Relaxed structures: Fm-3m LiCl(100) on P4/nmm SrHCl(001)

5 cells of LiCl(100) on 4 of SrHCl(001), with [031] along [100]; the film is strained by +1.7% and +1.7% in the plane and −0.9% along its normal. The learned potential PET-MAD placed the film on the substrate, for up to three pairs of terminations. DFT then relaxed up to 6 Å on each side of the interface, with the rest of the substrate held and the rest of the film rigid, and the same atoms of each slab alone.

The interface (64 Cl, 24 H, 40 Li and 24 Sr atoms), relaxed in r2SCAN+rVV10:
152
Lattice="8.1691 0 0 0 8.1691 0 0 0 53.76" pbc="T T F"
Cl 2.045 0.005 7.114
Cl 6.129 0.005 7.114
Cl 2.045 4.089 7.114
Cl 6.129 4.089 7.114
Sr 0.003 2.046 8.228
Sr 4.088 2.046 8.228
Sr 0.003 6.13 8.228
Sr 4.088 6.13 8.228
H 0.001 0.001 9.633
H 4.085 0.001 9.633
H 2.04 2.044 9.631
H 6.125 2.044 9.631
H 0.001 4.086 9.633
H 4.085 4.086 9.633
H 2.04 6.129 9.631
H 6.125 6.129 9.631
Sr 2.041 0.002 11.027
Sr 6.126 0.002 11.027
Sr 2.041 4.087 11.027
Sr 6.126 4.087 11.027
Cl 0 2.042 12.079
Cl 4.085 2.042 12.079
Cl 0 6.127 12.079
Cl 4.085 6.127 12.079
Cl 2.042 0 14.135
Cl 6.127 0 14.135
Cl 2.042 4.085 14.135
Cl 6.127 4.085 14.135
Sr 0 2.042 15.17
Sr 4.085 2.042 15.17
Sr 0 6.127 15.17
Sr 4.085 6.127 15.17
H 0 0 16.578
H 4.085 0 16.578
H 2.042 2.042 16.578
H 6.127 2.042 16.578
H 0 4.085 16.578
H 4.085 4.085 16.578
H 2.042 6.127 16.578
H 6.127 6.127 16.578
Sr 2.042 0 17.987
Sr 6.127 0 17.987
Sr 2.042 4.085 17.987
Sr 6.127 4.085 17.987
Cl 0 2.042 19.021
Cl 4.085 2.042 19.021
Cl 0 6.127 19.021
Cl 4.085 6.127 19.021
Cl 2.042 0 21.078
Cl 6.127 0 21.078
Cl 2.042 4.085 21.078
Cl 6.127 4.085 21.078
Sr 4.082 2.029 22.114
Sr 8.158 2.041 22.1
Sr 0.003 6.136 22.098
Sr 4.096 6.125 22.114
H 8.164 0.011 23.514
H 2.013 2.043 23.498
H 6.122 2.031 23.505
H 0 4.098 23.503
H 4.084 4.069 23.489
H 2.047 6.128 23.495
H 6.159 6.129 23.509
H 4.091 8.153 23.503
Sr 2.039 0.004 24.887
Sr 2.039 4.089 24.871
Sr 6.129 4.076 24.878
Sr 6.133 8.159 24.958
Cl 4.025 1.987 25.912
Cl 4.148 6.068 25.914
Cl 8.085 2.095 26.001
Cl 0.09 6.19 26.012
Cl 6.22 7.847 28.724
Cl 1.465 1.228 28.972
Li 7.197 2.079 29.003
Cl 7.899 4.472 29.012
Li 0.52 6.866 28.996
Li 3.868 0.576 29.103
Cl 4.66 2.994 29.066
Li 5.33 5.412 29.119
Cl 2.921 6.133 29.066
Li 2.207 3.704 29.233
Cl 3.85 0.446 31.535
Li 1.376 1.227 31.486
Cl 7.099 2.047 31.511
Li 4.672 2.917 31.516
Li 7.888 4.518 31.492
Cl 5.462 5.395 31.543
Li 2.97 6.18 31.511
Cl 0.508 6.989 31.509
Li 6.277 7.817 31.532
Cl 2.178 3.697 31.593
Li 3.821 0.446 34.047
Cl 1.37 1.262 34.047
Li 7.088 2.079 34.047
Cl 4.637 2.896 34.047
Li 2.187 3.713 34.047
Cl 7.905 4.53 34.047
Li 5.454 5.347 34.047
Cl 3.004 6.164 34.047
Li 0.553 6.981 34.047
Cl 6.271 7.798 34.047
Cl 3.821 0.446 36.566
Li 1.37 1.262 36.566
Cl 7.088 2.079 36.566
Li 4.637 2.896 36.566
Cl 2.187 3.713 36.566
Li 7.905 4.53 36.566
Cl 5.454 5.347 36.566
Li 3.004 6.164 36.566
Cl 0.553 6.981 36.566
Li 6.271 7.798 36.566
Li 3.821 0.446 39.086
Cl 1.37 1.262 39.086
Li 7.088 2.079 39.086
Cl 4.637 2.896 39.086
Li 2.187 3.713 39.086
Cl 7.905 4.53 39.086
Li 5.454 5.347 39.086
Cl 3.004 6.164 39.086
Li 0.553 6.981 39.086
Cl 6.271 7.798 39.086
Cl 3.821 0.446 41.605
Li 1.37 1.262 41.605
Cl 7.088 2.079 41.605
Li 4.637 2.896 41.605
Cl 2.187 3.713 41.605
Li 7.905 4.53 41.605
Cl 5.454 5.347 41.605
Li 3.004 6.164 41.605
Cl 0.553 6.981 41.605
Li 6.271 7.798 41.605
Cl 1.368 1.26 44.096
Cl 4.636 2.894 44.096
Cl 7.904 4.528 44.096
Cl 3.002 6.162 44.096
Cl 6.27 7.795 44.096
Li 3.833 0.452 44.16
Li 7.1 2.086 44.16
Li 2.199 3.72 44.16
Li 5.466 5.353 44.16
Li 0.565 6.987 44.16
Li 1.374 1.265 46.503
Li 4.642 2.899 46.503
Li 7.91 4.533 46.503
Li 3.008 6.167 46.503
Li 6.276 7.8 46.503
Cl 3.822 0.444 46.678
Cl 7.09 2.078 46.678
Cl 2.189 3.712 46.678
Cl 5.456 5.345 46.678
Cl 0.555 6.979 46.678

The strained slab of Fm-3m LiCl(100) alone (40 Cl and 40 Li atoms), relaxed in r2SCAN+rVV10:
80
Lattice="8.1691 0 0 0 8.1691 0 0 0 30.72" pbc="T T F"
Cl 1.374 1.252 6.516
Cl 4.648 2.881 6.509
Cl 7.908 4.521 6.512
Cl 3.01 6.155 6.515
Cl 6.276 7.788 6.513
Li 3.819 0.435 6.692
Li 7.067 2.065 6.699
Li 2.184 3.692 6.691
Li 5.45 5.342 6.694
Li 0.556 6.968 6.693
Li 1.382 1.251 9.021
Li 4.644 2.882 9.021
Li 7.912 4.519 9.013
Li 3.014 6.153 9.025
Li 6.28 7.789 9.023
Cl 3.826 0.438 9.091
Cl 7.089 2.074 9.093
Cl 2.191 3.704 9.09
Cl 5.458 5.338 9.09
Cl 0.556 6.972 9.093
Li 3.824 0.44 11.581
Cl 1.373 1.256 11.581
Li 7.091 2.073 11.581
Cl 4.641 2.89 11.581
Li 2.19 3.707 11.581
Cl 7.908 4.524 11.581
Li 5.457 5.341 11.581
Cl 3.007 6.158 11.581
Li 0.556 6.975 11.581
Cl 6.274 7.792 11.581
Cl 3.824 0.44 14.1
Li 1.373 1.256 14.1
Cl 7.091 2.073 14.1
Li 4.641 2.89 14.1
Cl 2.19 3.707 14.1
Li 7.908 4.524 14.1
Cl 5.457 5.341 14.1
Li 3.007 6.158 14.1
Cl 0.556 6.975 14.1
Li 6.274 7.792 14.1
Li 3.824 0.44 16.619
Cl 1.373 1.256 16.619
Li 7.091 2.073 16.619
Cl 4.641 2.89 16.619
Li 2.19 3.707 16.619
Cl 7.908 4.524 16.619
Li 5.457 5.341 16.619
Cl 3.007 6.158 16.619
Li 0.556 6.975 16.619
Cl 6.274 7.792 16.619
Cl 3.824 0.44 19.139
Li 1.373 1.256 19.139
Cl 7.091 2.073 19.139
Li 4.641 2.89 19.139
Cl 2.19 3.707 19.139
Li 7.908 4.524 19.139
Cl 5.457 5.341 19.139
Li 3.007 6.158 19.139
Cl 0.556 6.975 19.139
Li 6.274 7.792 19.139
Cl 1.371 1.254 21.629
Cl 4.639 2.888 21.629
Cl 7.907 4.522 21.629
Cl 3.005 6.155 21.629
Cl 6.273 7.789 21.629
Li 3.836 0.446 21.693
Li 7.104 2.08 21.693
Li 2.202 3.713 21.693
Li 5.47 5.347 21.693
Li 0.568 6.981 21.693
Li 1.378 1.259 24.037
Li 4.645 2.893 24.037
Li 7.913 4.527 24.037
Li 3.011 6.161 24.037
Li 6.279 7.794 24.037
Cl 3.826 0.438 24.211
Cl 7.093 2.072 24.211
Cl 2.192 3.705 24.211
Cl 5.46 5.339 24.211
Cl 0.558 6.973 24.211
